Relaxed crystal structures

Ni7Pt (Fm-3m), relaxed in r2SCAN:
{"group": "Fm-3m", "cell": {"a": 7.119}, "sites": [["Ni", "4a", 0, 0, 0], ["Ni", "24d", 0, 0.25, 0.25], ["Pt", "4b", 0.5, 0.5, 0.5]]}

Mn7Fe (Fm-3m), relaxed in r2SCAN:
{"group": "Fm-3m", "cell": {"a": 7.552}, "sites": [["Mn", "4a", 0, 0, 0], ["Mn", "24d", 0, 0.25, 0.25], ["Fe", "4b", 0.5, 0.5, 0.5]]}

TiCo7 (Fm-3m), relaxed in r2SCAN:
{"group": "Fm-3m", "cell": {"a": 7.129}, "sites": [["Ti", "4a", 0, 0, 0], ["Co", "4b", 0.5, 0.5, 0.5], ["Co", "24d", 0, 0.25, 0.25]]}

LiPd7 (Fm-3m), relaxed in r2SCAN:
{"group": "Fm-3m", "cell": {"a": 7.756}, "sites": [["Li", "4a", 0, 0, 0], ["Pd", "4b", 0.5, 0.5, 0.5], ["Pd", "24d", 0, 0.25, 0.25]]}

MnPd7 (Fm-3m), relaxed in r2SCAN:
{"group": "Fm-3m", "cell": {"a": 7.816}, "sites": [["Mn", "4a", 0, 0, 0], ["Pd", "4b", 0.5, 0.5, 0.5], ["Pd", "24d", 0, 0.25, 0.25]]}

PuTl7 (Fm-3m), relaxed in r2SCAN:
{"group": "Fm-3m", "cell": {"a": 9.724}, "sites": [["Pu", "4a", 0, 0, 0], ["Tl", "4b", 0.5, 0.5, 0.5], ["Tl", "24d", 0, 0.25, 0.25]]}

PuIn7 (Fm-3m), relaxed in r2SCAN:
{"group": "Fm-3m", "cell": {"a": 9.387}, "sites": [["Pu", "4a", 0, 0, 0], ["In", "4b", 0.5, 0.5, 0.5], ["In", "24d", 0, 0.25, 0.25]]}

CrAu7 (Fm-3m), relaxed in r2SCAN:
{"group": "Fm-3m", "cell": {"a": 8.215}, "sites": [["Cr", "4a", 0, 0, 0], ["Au", "4b", 0.5, 0.5, 0.5], ["Au", "24d", 0, 0.25, 0.25]]}
